Relaxed point defects in Zn2PtO4 (Imma)

Each is one defect in a periodic cell, named by the atoms that it adds and removes. Nearby atoms may have rearranged, and its site needn't be the most stable one. Unless it was free, the lattice is the bulk crystal's, which may come from another functional.

One O vacancy (O47Pt12Zn24, charge +2), loosely relaxed in r2SCAN:
83
Lattice="5.8821 0 -8.6709 5.8821 0 8.6709 2.941 -9.1943 4.3355" pbc="T T T"
Zn 5.886 -1.883 -5.338
O 7.481 -4.597 -4.329
O 4.29 -1.525 -4.318
O 7.484 -1.534 -4.309
Zn 5.852 -4.568 -3.059
O 8.819 -6.328 -2.324
O 8.829 -2.984 -2.302
O 2.921 -0.096 -2.335
O 8.851 -0.11 -2.328
Zn 7.269 -7.564 -2.249
Zn 10.279 -1.549 -2.173
Zn 4.41 -1.521 -2.125
Zn 7.378 -1.539 -2.116
O 5.833 -6.221 -2.041
O 5.886 -2.939 -2.025
O 5.891 -0.114 -2.012
Zn 8.811 -4.625 -1.271
Pt 5.902 -9.185 -0.016
Pt 11.747 -9.18 -0.011
O 7.244 -7.661 -0.044
O 10.403 -7.659 -0.042
Pt 5.882 -6.123 -0.012
O 4.543 -4.596 -0.008
O 7.222 -4.603 -0.022
O 10.434 -4.593 -0.035
Pt 5.885 -3.065 0.002
O 1.328 -1.507 0.029
O 4.547 -1.527 0.024
O 7.226 -1.528 0.022
O 10.435 -1.505 0.02
Zn 8.827 -7.676 1.277
Zn 8.819 -1.563 1.272
Zn 2.959 -1.549 1.276
O 5.889 -6.015 2.003
O 11.761 -6.024 2
O 5.89 -3.175 2.024
O 11.754 -3.2 2.006
Zn 10.268 -4.636 2.142
Zn 4.424 -4.576 2.161
Zn 7.353 -4.596 2.165
O 2.955 -6.002 2.312
O 8.812 -6.035 2.312
O 2.93 -3.172 2.322
O 8.831 -3.185 2.314
Zn 11.728 -7.658 3.038
Zn 5.927 -7.647 3.033
Zn 5.875 -1.545 3.064
Pt 2.944 -9.171 4.333
Pt 8.828 -9.189 4.346
O 7.483 -7.662 4.341
O 10.168 -7.658 4.337
O 4.288 -7.646 4.33
O 13.366 -7.647 4.326
Pt 2.943 -6.123 4.321
Pt 8.822 -6.128 4.337
O 4.279 -4.595 4.344
O 7.488 -4.585 4.34
O 10.155 -4.586 4.331
Pt 2.946 -3.069 4.344
Pt 8.816 -3.054 4.336
O 4.272 -1.519 4.332
O 7.486 -1.509 4.325
Zn 5.902 -4.556 5.602
O 8.823 -9.08 6.376
Zn 4.49 -7.558 6.429
O 8.821 -6.233 6.358
O 8.829 -2.938 6.361
Zn 7.361 -7.661 6.502
Zn 10.278 -7.667 6.504
Zn 7.367 -1.534 6.496
O 5.758 -9.065 6.629
O 11.893 -9.077 6.627
O 5.921 -6.205 6.627
O 5.887 -2.916 6.646
O 5.886 -0.076 6.685
Zn 8.823 -4.584 7.38
O 7.216 -7.668 8.661
O 10.433 -7.672 8.662
Pt 5.883 -6.128 8.653
O 7.212 -4.587 8.653
Pt 5.881 -3.048 8.662
Zn 8.831 -7.622 9.926
Zn 7.362 -4.615 10.812

One O vacancy (O47Pt12Zn24, charge +1, atomic moments summing to 0.8 μB), loosely relaxed in r2SCAN:
83
Lattice="5.8821 0 -8.6709 5.8821 0 8.6709 2.941 -9.1943 4.3355" pbc="T T T"
Zn 5.885 -1.804 -5.411
Pt 8.824 -9.175 -4.261
O 7.478 -4.593 -4.334
O 4.294 -1.526 -4.327
O 7.476 -1.531 -4.325
Zn 5.869 -4.575 -3.053
Zn 7.298 -7.605 -2.257
O 8.82 -6.317 -2.324
O 8.835 -2.965 -2.307
O 2.941 -0.096 -2.326
O 8.828 -0.107 -2.326
Zn 10.3 -1.512 -2.154
Zn 4.404 -1.521 -2.13
Zn 7.373 -1.534 -2.129
O 5.861 -6.223 -2.04
O 5.885 -2.939 -2.023
O 5.888 -0.112 -2.015
Zn 8.815 -4.616 -1.291
Pt 5.902 -9.182 -0.009
Pt 11.748 -9.185 -0.01
O 7.252 -7.662 -0.042
O 10.398 -7.664 -0.044
Pt 5.892 -6.125 -0.016
O 4.548 -4.597 -0.013
O 7.229 -4.595 -0.02
O 10.416 -4.595 -0.029
Pt 5.887 -3.061 0.003
O 4.545 -1.529 0.024
O 7.228 -1.526 0.022
O 10.43 -1.519 0.042
O 1.333 -1.523 0.052
Zn 8.826 -7.67 1.282
Zn 2.947 -1.551 1.281
Zn 8.831 -1.556 1.281
O 5.889 -6.014 2.005
O 11.756 -6.024 2.001
O 5.887 -3.172 2.026
O 11.755 -3.2 2.014
Zn 10.271 -4.63 2.145
Zn 4.421 -4.586 2.161
Zn 7.352 -4.596 2.166
O 2.952 -6.008 2.303
O 8.812 -6.03 2.311
O 2.931 -3.18 2.318
O 8.83 -3.184 2.321
Zn 11.746 -7.659 3.039
Zn 5.895 -7.649 3.037
Zn 5.88 -1.535 3.067
Pt 8.825 -9.19 4.344
O 7.48 -7.661 4.336
O 10.164 -7.658 4.334
O 4.293 -7.638 4.333
O 13.355 -7.638 4.327
Pt 2.942 -6.123 4.316
Pt 8.822 -6.126 4.338
O 4.284 -4.589 4.342
O 7.487 -4.585 4.343
O 10.164 -4.591 4.338
Pt 2.946 -3.066 4.339
Pt 8.82 -3.061 4.342
O 4.271 -1.522 4.327
O 7.494 -1.517 4.326
Zn 5.899 -4.561 5.615
O 8.825 -9.079 6.371
Zn 4.468 -7.598 6.416
O 8.824 -6.233 6.36
O 8.818 -2.933 6.366
Zn 7.358 -7.659 6.502
Zn 10.289 -7.66 6.504
Zn 7.351 -1.503 6.524
O 5.779 -9.075 6.634
O 11.871 -9.08 6.634
O 5.903 -6.214 6.626
O 5.883 -0.104 6.59
O 5.885 -2.929 6.655
Zn 8.82 -4.585 7.377
Pt 5.872 -6.126 8.649
O 7.207 -7.663 8.654
O 10.442 -7.663 8.654
O 7.214 -4.597 8.654
Pt 5.878 -3.058 8.667
Zn 8.832 -7.651 9.937
Zn 7.36 -4.621 10.814

One Zn vacancy (O48Pt12Zn23, charge -2), loosely relaxed in r2SCAN:
83
Lattice="5.8821 0 -8.6709 5.8821 0 8.6709 2.941 -9.1943 4.3355" pbc="T T T"
Zn 5.879 -1.532 -5.621
O 4.274 -1.513 -4.362
O 7.483 -1.538 -4.373
O 7.49 -4.617 -4.319
Zn 5.886 -4.598 -3.061
O 8.752 -0.059 -2.39
O 8.855 -9.091 -2.303
O 8.854 -6.234 -2.303
O 8.829 -2.942 -2.305
O 2.938 -0.105 -2.328
Zn 7.353 -7.662 -2.171
Zn 7.352 -1.521 -2.171
Zn 4.461 -1.446 -2.204
Zn 10.243 -1.446 -2.14
O 5.85 -6.233 -2.042
O 5.876 -2.942 -2.04
O 5.951 -0.059 -1.953
Zn 8.821 -4.597 -1.287
O 7.137 -7.662 -0.077
O 10.484 -7.662 -0.004
Pt 5.854 -6.144 -0.023
O 4.517 -4.567 0.002
O 7.215 -4.616 -0.026
O 10.422 -4.593 -0.038
Pt 5.882 -3.074 -0.008
O 1.363 -1.564 -0.009
O 4.535 -1.562 0.006
O 7.22 -1.537 0.029
O 10.433 -1.513 0.017
Pt 5.868 -0.008 0.041
Zn 2.936 -1.569 1.271
Zn 8.827 -1.533 1.274
O 11.695 -6.07 1.945
O 5.88 -6.025 2.007
O 5.905 -3.205 2.011
O 11.769 -3.187 2.03
Zn 7.403 -4.685 2.13
Zn 10.292 -7.663 2.166
Zn 13.186 -4.684 2.195
Zn 4.413 -4.604 2.165
Zn 10.295 -4.609 2.165
O 2.945 -6.024 2.32
O 2.918 -3.205 2.315
O 8.817 -3.188 2.295
O 8.894 -6.071 2.382
Zn 5.957 -7.662 3.024
Zn 5.887 -1.569 3.057
Pt 2.969 -9.176 4.349
O 4.328 -7.661 4.326
O 10.103 -7.661 4.332
Pt 2.97 -6.143 4.35
O 4.306 -4.566 4.326
O 7.476 -4.567 4.341
Pt 2.94 -3.074 4.334
Pt 8.823 -3.057 4.328
O 4.287 -1.563 4.321
O 7.459 -1.563 4.337
Pt 2.955 -0.009 4.289
O 7.471 -7.663 4.361
O 13.45 -7.661 4.404
Pt 8.807 -6.122 4.377
O 10.162 -4.593 4.363
Zn 5.878 -4.561 5.606
O 8.847 -2.925 6.347
O 8.807 -9.095 6.42
O 8.807 -6.229 6.42
Zn 4.425 -7.662 6.517
Zn 7.353 -7.662 6.502
Zn 10.282 -7.663 6.481
Zn 7.353 -1.526 6.501
O 5.899 -9.096 6.581
O 11.733 -9.092 6.629
O 5.898 -6.229 6.579
O 5.859 -2.924 6.65
O 5.885 -0.106 6.655
Zn 8.829 -4.561 7.392
Pt 11.736 -9.179 8.648
O 7.233 -7.661 8.641
Pt 5.894 -6.12 8.621
O 10.379 -7.662 8.672
O 7.23 -4.568 8.657
Pt 5.88 -3.061 8.668
Zn 8.749 -7.662 9.977

One Pt vacancy (O48Pt11Zn24, charge -4), loosely relaxed in r2SCAN:
83
Lattice="5.8821 0 -8.6709 5.8821 0 8.6709 2.941 -9.1943 4.3355" pbc="T T T"
Zn 5.884 -1.527 -5.663
O 7.454 -4.57 -4.341
O 4.26 -1.556 -4.323
O 7.495 -1.549 -4.322
Zn 5.927 -4.644 -3.059
Zn 7.394 -7.807 -2.362
O 8.819 -6.19 -2.345
O 8.852 -2.908 -2.314
O 2.981 -0.058 -2.311
O 8.78 -0.063 -2.311
Zn 4.393 -1.533 -2.167
Zn 7.371 -1.534 -2.168
O 5.905 -6.279 -2.03
O 5.882 -2.973 -2.034
Zn 10.337 -1.391 -1.98
O 5.879 -0.124 -2.028
O 8.82 -8.984 -1.872
Zn 8.867 -4.571 -1.313
O 10.432 -7.653 0.017
O 7.199 -7.644 0.014
Pt 5.895 -6.118 -0.023
Pt 11.746 -6.134 -0.013
O 4.538 -4.578 -0.031
O 7.24 -4.577 -0.017
O 10.376 -4.622 0.017
Pt 5.885 -3.057 -0.008
Pt 11.76 -3.074 0.013
O 1.463 -1.735 -0.026
O 10.301 -1.725 -0.022
O 4.545 -1.53 -0.002
O 7.221 -1.526 0.002
Zn 8.823 -7.693 1.216
Zn 2.853 -1.568 1.257
Zn 8.911 -1.577 1.258
O 5.894 -5.984 1.997
O 11.752 -6.001 2.006
O 5.888 -3.139 2.021
O 11.755 -3.187 2.061
Zn 4.418 -4.589 2.169
Zn 7.351 -4.597 2.166
Zn 10.285 -4.606 2.165
O 8.816 -6.055 2.31
O 2.949 -6.007 2.271
O 2.952 -3.194 2.326
O 8.81 -3.21 2.335
Zn 5.793 -7.617 3.074
Zn 11.851 -7.627 3.075
Zn 5.879 -1.5 3.115
Pt 8.822 -9.192 4.333
O 7.48 -7.667 4.33
O 10.161 -7.665 4.334
Pt 2.944 -6.124 4.319
Pt 8.818 -6.141 4.339
O 4.327 -4.573 4.317
O 7.466 -4.618 4.35
Pt 2.957 -3.06 4.345
O 7.502 -1.55 4.318
O 4.271 -1.541 4.315
Pt 2.94 -0.001 4.333
Pt 8.822 -0.002 4.333
O 4.402 -7.472 4.353
O 13.242 -7.463 4.356
O 10.163 -4.616 4.364
Pt 8.808 -3.072 4.355
Zn 5.836 -4.624 5.645
O 5.884 -0.211 6.205
Zn 4.367 -7.805 6.311
O 8.824 -9.069 6.359
O 8.821 -6.221 6.366
O 8.798 -2.915 6.362
Zn 7.332 -7.659 6.5
Zn 10.31 -7.661 6.499
O 5.923 -9.132 6.642
O 11.722 -9.135 6.642
O 5.851 -6.286 6.646
O 5.883 -3.005 6.676
Zn 7.309 -1.388 6.694
Zn 8.776 -4.55 7.392
O 7.208 -7.646 8.654
O 10.446 -7.638 8.655
O 7.249 -4.626 8.674
Zn 8.82 -7.668 9.996
Zn 7.351 -4.598 10.837

One Pt vacancy (O48Pt11Zn24, charge -3, atomic moments summing to 0.9 μB), loosely relaxed in r2SCAN:
83
Lattice="5.8821 0 -8.6709 5.8821 0 8.6709 2.941 -9.1943 4.3355" pbc="T T T"
Zn 5.879 -1.528 -5.643
O 7.467 -4.585 -4.334
O 4.261 -1.554 -4.32
O 7.5 -1.551 -4.321
Zn 5.917 -4.639 -3.059
Zn 7.39 -7.803 -2.358
O 8.829 -6.207 -2.349
O 8.856 -2.91 -2.311
O 2.975 -0.062 -2.311
O 8.787 -0.067 -2.312
Zn 4.395 -1.532 -2.166
Zn 7.362 -1.532 -2.17
O 5.911 -6.282 -2.038
O 5.884 -2.972 -2.034
Zn 10.325 -1.398 -1.995
O 5.879 -0.122 -2.027
O 8.825 -9 -1.925
Zn 8.86 -4.58 -1.315
O 10.429 -7.653 0.016
O 7.205 -7.649 0.004
Pt 5.898 -6.119 -0.03
Pt 11.745 -6.13 -0.015
O 4.54 -4.584 -0.032
O 7.243 -4.58 -0.024
O 10.387 -4.609 0.007
Pt 5.886 -3.063 -0.009
Pt 11.754 -3.055 0.016
O 1.451 -1.733 -0.01
O 10.299 -1.729 -0.015
O 4.547 -1.531 0.002
O 7.219 -1.527 0.003
Zn 8.818 -7.688 1.226
Zn 2.874 -1.57 1.264
Zn 8.886 -1.578 1.27
O 5.893 -5.986 1.99
O 11.754 -5.997 2.002
O 5.887 -3.144 2.02
O 11.756 -3.181 2.057
Zn 4.421 -4.591 2.165
Zn 7.352 -4.597 2.166
Zn 10.283 -4.604 2.169
O 8.816 -6.05 2.311
O 2.948 -6.013 2.274
O 2.95 -3.197 2.33
O 8.81 -3.209 2.342
Zn 5.816 -7.617 3.062
Zn 11.832 -7.625 3.067
Zn 5.883 -1.506 3.106
Pt 8.822 -9.189 4.333
O 7.479 -7.667 4.331
O 10.163 -7.663 4.33
O 4.403 -7.465 4.346
O 13.254 -7.46 4.342
Pt 2.949 -6.135 4.315
Pt 8.817 -6.141 4.34
O 4.319 -4.586 4.325
Pt 2.957 -3.069 4.349
O 4.271 -1.542 4.315
O 7.494 -1.545 4.328
Pt 8.823 -0.004 4.333
O 7.466 -4.614 4.356
O 10.158 -4.611 4.365
Pt 8.806 -3.066 4.361
Zn 5.845 -4.615 5.646
Zn 4.378 -7.797 6.326
O 5.878 -0.194 6.257
O 8.824 -9.072 6.359
O 8.819 -6.222 6.366
O 8.792 -2.913 6.37
Zn 7.342 -7.662 6.504
Zn 10.308 -7.662 6.498
O 5.916 -9.128 6.643
O 11.728 -9.133 6.642
O 5.848 -6.284 6.643
O 5.874 -2.988 6.68
Zn 7.313 -1.392 6.69
Zn 8.783 -4.555 7.392
Pt 5.88 -9.193 8.669
O 7.205 -7.644 8.654
O 10.449 -7.64 8.652
O 7.233 -4.609 8.667
Zn 8.827 -7.666 9.974
Zn 7.352 -4.597 10.837

One interstitial O atom (O49Pt12Zn24, charge -2), loosely relaxed in r2SCAN:
85
Lattice="5.8821 0 -8.6709 5.8821 0 8.6709 2.941 -9.1943 4.3355" pbc="T T T"
Zn 5.86 -1.467 -5.647
Pt 8.749 -6.115 -4.37
O 7.425 -4.554 -4.368
Pt 8.739 -3.015 -4.385
O 7.409 -1.421 -4.365
O 4.352 -1.405 -4.309
Zn 5.895 -4.562 -3.062
O 8.821 -9.048 -2.369
O 8.786 -2.938 -2.358
O 8.812 -6.211 -2.344
O 8.827 -0.097 -2.345
O 2.943 -0.009 -2.283
Zn 7.362 -7.649 -2.203
O 5.893 -6.25 -2.155
Zn 7.353 -1.513 -2.18
Zn 4.418 -1.451 -2.134
O 5.88 -2.931 -2.015
O 5.919 -0.086 -2.004
Zn 8.835 -4.575 -1.314
Pt 5.886 -6.096 -0.1
O 7.241 -4.588 -0.052
O 10.356 -1.619 -0.055
Pt 5.9 -9.135 0.013
O 7.248 -7.619 -0.037
O 10.405 -7.638 0.025
O 4.532 -4.579 -0.045
O 10.407 -4.606 0.004
Pt 5.9 -3.07 0.003
O 7.289 -1.602 0.006
O 1.312 -1.54 -0.037
O 4.573 -1.523 0.027
Pt 5.959 -0.012 0.024
Pt 11.687 -0.029 -0.044
Pt 11.763 -6.137 0.069
Zn 2.929 -1.506 1.248
Zn 8.807 -7.64 1.29
Zn 8.843 -1.559 1.284
O 5.881 -5.994 1.835
O 5.891 -3.172 2.041
O 11.746 -3.126 1.993
O 11.755 -5.975 2.121
Zn 4.439 -4.629 2.223
Zn 10.286 -4.573 2.171
O 2.91 -6.014 2.279
O 8.836 -6.006 2.321
Zn 7.296 -4.639 2.295
O 2.923 -3.153 2.262
O 8.828 -3.174 2.34
Zn 11.752 -7.661 3.035
Zn 5.89 -7.54 3.112
Zn 5.896 -1.524 3.067
O 4.123 -7.715 4.276
O 7.639 -7.705 4.343
O 10.221 -7.675 4.344
O 13.315 -7.684 4.302
O 5.882 -6.086 4.298
Pt 8.898 -6.112 4.346
O 4.116 -4.515 4.305
O 10.218 -4.545 4.341
O 4.248 -1.509 4.282
O 7.519 -1.492 4.347
O 7.652 -4.507 4.37
Pt 8.909 -3.003 4.352
Zn 5.88 -4.687 5.545
O 8.844 -9.075 6.383
Zn 4.458 -7.588 6.362
Zn 7.337 -7.603 6.435
O 8.856 -6.211 6.367
O 8.865 -2.887 6.385
Zn 4.408 -1.575 6.442
Zn 10.307 -7.659 6.5
Zn 7.36 -1.515 6.492
O 5.872 -9.053 6.606
O 5.883 -3.022 6.593
O 5.85 -0.148 6.595
O 11.786 -9.097 6.653
O 5.887 -6.242 6.797
Zn 8.809 -4.562 7.376
Pt 5.864 -9.154 8.642
O 10.41 -7.63 8.638
Pt 5.867 -3.082 8.632
O 7.237 -7.649 8.691
O 7.233 -4.597 8.675
Zn 8.846 -7.667 9.942
Zn 7.342 -4.565 10.816

One interstitial O atom (O49Pt12Zn24, charge -1, atomic moments summing to 0.8 μB), loosely relaxed in r2SCAN:
85
Lattice="5.8821 0 -8.6709 5.8821 0 8.6709 2.941 -9.1943 4.3355" pbc="T T T"
Zn 5.864 -1.5 -5.642
Pt 8.761 -6.125 -4.37
O 7.439 -4.564 -4.37
Pt 8.758 -3.026 -4.388
O 7.433 -1.467 -4.366
O 4.342 -1.426 -4.315
Zn 5.9 -4.566 -3.061
O 8.81 -9.068 -2.354
O 8.793 -2.944 -2.363
O 8.811 -6.22 -2.343
O 8.818 -0.097 -2.343
O 2.946 -0.041 -2.298
Zn 7.361 -7.651 -2.182
Zn 7.355 -1.514 -2.177
O 5.896 -6.237 -2.105
Zn 4.424 -1.465 -2.146
O 5.886 -2.93 -2.019
O 5.914 -0.082 -1.999
Zn 8.829 -4.579 -1.315
Pt 5.886 -6.096 -0.071
Pt 5.901 -9.141 0.006
O 7.243 -7.616 -0.013
O 10.417 -7.648 0.013
Pt 11.763 -6.126 0.042
O 4.544 -4.567 -0.047
O 7.231 -4.574 -0.044
O 10.406 -4.609 -0.011
Pt 5.895 -3.043 0.001
O 7.271 -1.561 0.007
O 10.365 -1.604 -0.046
O 1.303 -1.533 -0.032
O 4.562 -1.505 0.021
Pt 5.945 -0.005 0.027
Pt 11.684 -0.027 -0.034
Zn 2.92 -1.506 1.242
Zn 8.825 -7.639 1.288
Zn 8.841 -1.542 1.282
O 5.878 -5.97 1.892
O 5.886 -3.159 2.036
O 11.747 -3.145 1.992
O 11.755 -5.993 2.075
Zn 4.401 -4.587 2.154
Zn 7.336 -4.594 2.226
Zn 10.293 -4.578 2.163
O 2.917 -6.016 2.279
O 8.837 -6.001 2.317
O 2.911 -3.152 2.261
O 8.841 -3.162 2.331
Zn 11.75 -7.661 3.038
Zn 5.879 -7.593 3.052
Zn 5.904 -1.52 3.075
O 4.135 -7.731 4.29
O 10.205 -7.661 4.343
O 13.314 -7.677 4.31
O 5.882 -6.105 4.315
Pt 8.885 -6.097 4.343
O 4.153 -4.537 4.293
O 10.217 -4.549 4.338
Pt 8.906 -3.003 4.345
O 4.258 -1.524 4.289
O 7.522 -1.498 4.345
O 7.609 -7.685 4.35
O 7.632 -4.492 4.356
Zn 5.89 -4.628 5.591
O 8.852 -9.072 6.384
Zn 4.427 -7.627 6.42
O 8.85 -6.21 6.364
O 8.861 -2.895 6.376
Zn 7.364 -7.633 6.489
Zn 10.31 -7.648 6.505
Zn 4.399 -1.556 6.454
Zn 7.357 -1.516 6.495
O 5.878 -9.061 6.61
O 5.878 -2.985 6.606
O 5.85 -0.137 6.607
O 11.782 -9.084 6.651
O 5.887 -6.251 6.747
Zn 8.818 -4.562 7.376
Pt 5.869 -9.179 8.644
Pt 5.865 -3.085 8.637
O 7.224 -7.657 8.689
O 10.417 -7.627 8.653
O 7.232 -4.597 8.659
Zn 8.837 -7.668 9.939
Zn 7.338 -4.577 10.809

One interstitial Zn atom (O48Pt12Zn25, charge +2), loosely relaxed in r2SCAN:
85
Lattice="5.8821 0 -8.6709 5.8821 0 8.6709 2.941 -9.1943 4.3355" pbc="T T T"
Zn 7.336 -4.544 -6.503
Zn 5.86 -1.526 -5.591
O 4.221 -1.51 -4.363
Pt 8.828 -9.193 -4.277
Pt 8.825 -6.095 -4.275
O 7.473 -4.582 -4.338
Pt 8.811 -3.046 -4.333
O 7.479 -1.506 -4.33
Zn 5.836 -4.567 -3.109
O 2.964 -0.015 -2.366
O 8.81 -9.078 -2.272
O 8.817 -6.204 -2.271
O 8.808 -2.92 -2.303
Zn 7.325 -7.641 -2.168
Zn 4.363 -1.56 -2.197
Zn 7.324 -1.563 -2.176
Zn 10.284 -1.545 -2.176
Zn 10.262 -7.641 -2.082
O 5.83 -6.208 -2.087
O 5.836 -2.927 -2.057
O 5.87 -0.018 -2.041
Zn 8.797 -4.565 -1.253
O 7.105 -7.643 -0.108
Pt 5.802 -6.097 -0.082
O 10.468 -7.642 0.045
O 4.478 -4.569 -0.017
O 7.162 -4.588 -0.022
O 10.423 -4.584 0.004
Pt 5.827 -3.049 -0.026
Pt 11.755 -3.043 -0.002
O 1.334 -1.519 -0.013
O 4.479 -1.533 -0.032
O 7.165 -1.512 -0.026
O 10.415 -1.51 -0.004
Zn 8.786 -1.529 1.233
Zn 2.925 -1.528 1.281
Zn 7.737 -7.672 1.69
O 11.721 -9.192 2.007
O 5.869 -6.066 1.971
O 11.71 -6.083 2.006
O 5.819 -3.17 1.99
O 11.748 -3.169 2.029
Zn 10.235 -7.638 2.123
Zn 4.365 -4.593 2.15
Zn 7.289 -4.552 2.143
Zn 10.257 -4.526 2.147
O 2.86 -6.071 2.345
O 8.79 -6.103 2.288
O 2.926 -3.166 2.32
O 8.768 -3.178 2.274
Zn 12.705 -7.633 2.68
Zn 5.832 -1.528 3.023
Zn 5.643 -7.639 3.14
O 10.06 -7.646 4.239
Pt 8.751 -9.19 4.331
O 7.408 -7.647 4.261
Pt 8.749 -6.103 4.326
O 4.27 -4.572 4.324
O 7.419 -4.565 4.298
O 10.102 -4.585 4.296
Pt 8.764 -3.048 4.304
O 4.278 -1.531 4.339
O 7.421 -1.523 4.319
O 4.255 -7.642 4.445
O 13.408 -7.645 4.434
Zn 5.859 -4.561 5.613
O 8.768 -9.071 6.339
O 8.778 -6.213 6.335
O 8.764 -2.922 6.321
Zn 10.269 -7.642 6.382
Zn 7.325 -7.64 6.487
Zn 7.319 -1.498 6.488
O 5.87 -9.072 6.632
O 11.706 -9.08 6.583
O 5.877 -6.211 6.631
O 5.872 -2.925 6.652
O 5.823 -0.032 6.677
Zn 8.773 -4.564 7.356
O 10.37 -7.645 8.548
Pt 5.894 -9.184 8.641
Pt 11.688 -9.192 8.587
Pt 5.896 -6.1 8.639
O 7.237 -7.643 8.69
O 7.222 -4.56 8.671
Zn 8.954 -7.646 9.847

One interstitial Pt atom (O48Pt13Zn24, charge +4), loosely relaxed in r2SCAN:
85
Lattice="5.8821 0 -8.6709 5.8821 0 8.6709 2.941 -9.1943 4.3355" pbc="T T T"
Pt 5.867 -0.016 -8.613
Zn 5.901 -1.534 -5.576
O 7.473 -4.586 -4.365
Pt 8.808 -6.109 -4.275
O 4.265 -1.513 -4.312
O 7.493 -1.523 -4.304
Zn 5.919 -4.577 -3.059
O 8.792 -9.096 -2.274
O 8.792 -6.221 -2.273
O 8.864 -2.968 -2.313
O 8.719 -0.017 -2.338
Zn 4.412 -1.636 -2.167
Zn 7.353 -7.655 -2.122
Zn 7.427 -1.615 -2.137
O 5.865 -6.224 -2.021
O 5.92 -2.921 -2.019
Zn 8.844 -4.589 -1.24
O 10.476 -7.659 -0.12
Pt 5.84 -6.095 -0.03
O 4.525 -4.571 -0.001
O 7.207 -4.601 0.023
O 10.434 -4.601 0.032
Pt 5.882 -3.06 0.001
Pt 11.761 -3.06 -0.002
O 1.328 -1.522 -0.036
O 4.562 -1.513 -0.022
O 7.236 -1.544 0.003
O 10.411 -1.537 -0.03
Pt 5.927 -0.012 0.033
O 7.16 -7.651 0.127
Zn 2.921 -1.537 1.236
Zn 8.859 -1.536 1.278
Zn 9.986 -7.666 1.722
O 5.959 -9.147 2.022
O 5.962 -6.152 2.018
O 11.67 -6.102 1.997
O 5.845 -3.191 2.021
O 11.799 -3.155 2.023
Zn 4.346 -4.511 2.141
Pt 7.351 -7.653 2.17
Zn 13.232 -4.594 2.166
Zn 7.354 -4.472 2.168
Zn 10.361 -4.514 2.194
O 8.737 -9.15 2.32
O 8.75 -6.162 2.319
O 3.037 -6.106 2.331
O 2.902 -3.158 2.309
O 8.862 -3.193 2.317
Zn 4.708 -7.65 2.592
Zn 5.847 -1.535 3.06
Zn 11.978 -7.656 3.205
O 7.546 -7.654 4.216
O 10.208 -7.655 4.3
O 4.269 -4.602 4.3
O 7.504 -4.603 4.312
O 10.181 -4.572 4.338
Pt 2.941 -3.061 4.333
Pt 8.825 -3.057 4.338
O 7.47 -1.543 4.334
Pt 2.953 -0.016 4.268
Pt 8.783 -0.012 4.309
O 4.227 -7.659 4.441
Pt 8.867 -6.103 4.366
O 4.291 -1.536 4.362
O 13.383 -7.659 4.459
Zn 5.863 -4.587 5.57
O 8.842 -9.083 6.359
Zn 7.347 -7.654 6.448
O 8.839 -6.223 6.359
O 8.788 -2.921 6.357
Zn 4.41 -7.661 6.497
Zn 10.294 -7.652 6.506
Zn 7.28 -1.614 6.473
Zn 4.412 -1.528 6.5
O 5.913 -9.097 6.601
O 5.907 -6.221 6.601
O 5.843 -2.969 6.645
O 11.748 -9.084 6.653
O 5.972 -0.023 6.664
Zn 8.786 -4.577 7.396
O 7.2 -7.659 8.536
Pt 5.894 -6.108 8.603
O 10.385 -7.653 8.718
O 7.229 -4.585 8.698
Zn 8.593 -7.661 9.799

One interstitial Pt atom (O48Pt13Zn24, charge +2), loosely relaxed in r2SCAN:
85
Lattice="5.8821 0 -8.6709 5.8821 0 8.6709 2.941 -9.1943 4.3355" pbc="T T T"
Zn 5.827 -1.471 -5.618
O 7.481 -4.59 -4.372
O 4.235 -1.542 -4.357
Pt 8.77 -3.026 -4.334
O 7.391 -1.524 -4.307
Zn 5.861 -4.569 -3.112
O 8.777 -9.056 -2.351
Zn 7.177 -7.651 -2.406
O 8.706 -6.202 -2.361
O 2.869 -0.12 -2.394
O 8.78 -2.932 -2.306
O 8.716 -0.023 -2.29
Zn 10.242 -1.551 -2.164
Zn 4.361 -1.507 -2.168
Zn 10.162 -7.606 -2.136
O 5.674 -6.215 -2.14
Zn 7.264 -1.642 -2.127
O 5.781 -2.983 -2.016
O 5.887 -0.179 -1.874
Zn 8.804 -4.6 -1.266
O 7.127 -7.72 -0.374
Pt 5.856 -6.132 -0.163
O 7.159 -4.569 -0.075
Pt 11.635 -9.167 0.014
Pt 11.685 -6.068 0.01
O 4.495 -4.629 0.017
O 10.377 -4.528 0.021
Pt 5.803 -3.08 -0.004
Pt 11.739 -3.026 -0.014
O 4.442 -1.562 0.046
O 1.328 -1.51 -0.042
O 10.418 -1.48 -0.025
O 10.256 -7.55 0.092
O 7.134 -1.558 0.064
Pt 5.776 -0.047 0.12
Pt 8.317 -7.012 1.016
Zn 8.793 -1.553 1.228
Zn 2.857 -1.466 1.284
O 6.519 -6.338 1.798
O 11.814 -6.041 2.028
O 5.828 -3.22 2.034
O 11.779 -3.114 2.012
Zn 1.477 -4.546 2.14
Zn 4.315 -4.463 2.103
Zn 7.355 -4.497 2.167
O 3.068 -6.006 2.268
Zn 10.382 -4.455 2.259
O 8.801 -3.165 2.31
O 2.872 -3.104 2.319
Zn 10.204 -7.882 2.429
Zn 12.767 -7.661 2.498
O 9.142 -5.969 2.468
Zn 5.931 -7.765 3.087
Zn 5.811 -1.554 3.089
Pt 8.773 -0.039 4.235
Pt 2.968 -9.164 4.318
O 4.324 -7.629 4.303
O 13.445 -7.614 4.287
Pt 2.992 -6.079 4.315
O 7.425 -4.588 4.331
O 4.281 -4.523 4.296
Pt 8.774 -3.064 4.348
O 7.418 -1.549 4.332
O 7.41 -7.671 4.42
O 10.042 -7.69 4.414
Pt 8.761 -6.125 4.435
O 10.102 -4.589 4.39
O 4.176 -1.459 4.354
Zn 5.851 -4.565 5.619
O 8.644 -6.241 6.435
O 8.777 -2.944 6.359
O 8.657 -9.088 6.478
Zn 10.14 -7.702 6.491
Zn 7.196 -7.639 6.545
Zn 7.305 -1.522 6.478
O 11.666 -9.109 6.559
O 5.846 -2.912 6.637
O 5.75 -0.003 6.611
O 5.738 -9.04 6.682
O 5.728 -6.19 6.667
Zn 8.773 -4.571 7.387
O 10.422 -7.669 8.542
O 7.178 -4.577 8.67
O 7.111 -7.635 8.786
Zn 9.039 -7.629 9.84
